Relaxed surfaces of BiIO6 (R3)

Miller indices refer to the conventional cell with roughly a = 5.3 Å, c = 13.8 Å. A slab's termination, or an adsorbate's site, needn't be the most stable one. Unless it was free, the lattice is the bulk crystal's, which may come from another functional.

A (02-21) slab (6 Bi, 6 I and 36 O atoms), relaxed in r2SCAN+rVV10 with the first 18 atoms held:
48
Lattice="5.4207 0 0 -2.7103 9.6733 0 0 0 27.9121" pbc="T T F"
O 1.569 0.578 11.417
O 3.375 3.075 11.863
O 2.023 5.282 12.226
O -1.816 7.855 12.212
O 4.539 0.385 12.592
Bi 0 8.913 12.669
O 1.151 2.825 13.391
I 2.71 3.958 13.443
O -1.141 5.035 13.733
O 0.665 7.532 14.179
O 2.023 0.066 14.542
O 3.605 2.638 14.528
O 1.828 4.842 14.908
Bi 0 3.696 14.986
O -1.559 7.282 15.707
I 0 8.415 15.759
O 1.569 9.492 16.049
O 0.665 2.316 16.495
O -0.601 5.373 7.349
O 0.608 2.922 7.695
O 2.349 8.255 8.042
O 1.161 8.251 8.173
I -0.051 4.384 8.68
O 1.573 5.42 8.927
O 3.765 3.309 8.993
Bi 1.43 1.469 9.086
O -1.984 8.236 9.676
O 4.916 0.828 9.903
O 0.981 3.26 10.177
O -0.762 5.416 10.159
Bi 2.763 4.532 10.408
O 1.104 8.115 11.015
I 2.686 9.144 11.123
O -0.615 4.51 16.79
O 0.874 7.12 16.84
O -0.854 9.27 17.224
Bi 2.727 8.114 17.328
O 3.74 2.256 18.038
I -0.048 3.179 18.039
O 3.428 6.117 17.99
O 1.519 4.171 18.402
O 0.649 1.911 19.193
O -0.928 4.243 19.454
O 2.925 7.989 19.623
Bi 2.598 2.94 19.76
I -1.664 6.312 19.77
O -0.078 6.775 20.364
O 2.668 5.408 20.857

A (02-21) slab (9 Bi, 9 I and 54 O atoms), relaxed in r2SCAN+rVV10 with the first 24 atoms held:
72
Lattice="5.4207 0 0 -2.7103 9.6733 0 0 0 34.861" pbc="T T F"
O 0.665 7.532 14.179
O 2.023 0.066 14.542
O 3.605 2.638 14.528
O 1.828 4.842 14.908
Bi 0 3.696 14.986
O -1.559 7.282 15.707
I 0 8.415 15.759
O 1.569 9.492 16.049
O 0.665 2.316 16.495
O 0.894 7.095 16.844
O -0.687 4.523 16.858
O -0.882 9.299 17.224
Bi 2.71 8.153 17.302
O 3.861 2.065 18.024
I 0 3.199 18.075
O 1.569 4.276 18.366
O 3.375 6.773 18.812
O 0.894 1.879 19.16
O 2.023 8.98 19.175
O -0.882 4.083 19.541
Bi 2.71 2.937 19.618
O 1.151 6.522 20.34
I 2.71 7.656 20.392
O -1.141 8.733 20.682
O -0.741 5.269 7.397
O 0.498 2.84 7.748
O 2.374 8.023 8.037
O 1.183 8.076 8.102
I -0.159 4.298 8.729
O 1.461 5.363 8.913
Bi 1.47 1.46 9.12
O 3.647 3.259 9.092
O 4.954 0.635 9.796
O -2.051 7.919 9.759
O 0.915 3.217 10.221
O -0.817 5.36 10.205
Bi 2.655 4.592 10.451
O 1.058 7.984 11.064
I 2.66 8.996 11.083
O 1.562 0.437 11.333
O 3.311 3.144 11.902
O 2.011 5.324 12.311
O -1.866 7.884 12.356
O 4.501 0.315 12.47
Bi -0.021 8.882 12.702
O 1.154 2.849 13.424
I 2.711 3.95 13.49
O -1.15 5.007 13.759
O 3.321 1.667 21.188
O 2.008 3.87 21.432
O 3.602 6.351 21.435
O 1.816 8.5 21.837
Bi -0.002 7.371 21.873
O 0.977 1.547 22.498
I 2.545 2.565 22.69
O 4.081 3.623 23.107
O 0.435 6.008 23.466
O -0.732 8.264 23.63
O 3.388 1.246 23.794
Bi -0.159 2.202 24.199
O 1.646 3.372 24.17
O 0.61 0.242 24.799
I -0.257 6.98 24.937
O 3.516 6.095 24.96
O 1.32 7.962 25.289
O 0.399 5.767 26.177
O -0.052 2.067 26.419
O -1.14 8.098 26.352
I 0.84 0.403 26.608
Bi 2.374 6.764 26.689
O 2.362 0.945 27.29
O 2.406 9.215 27.677
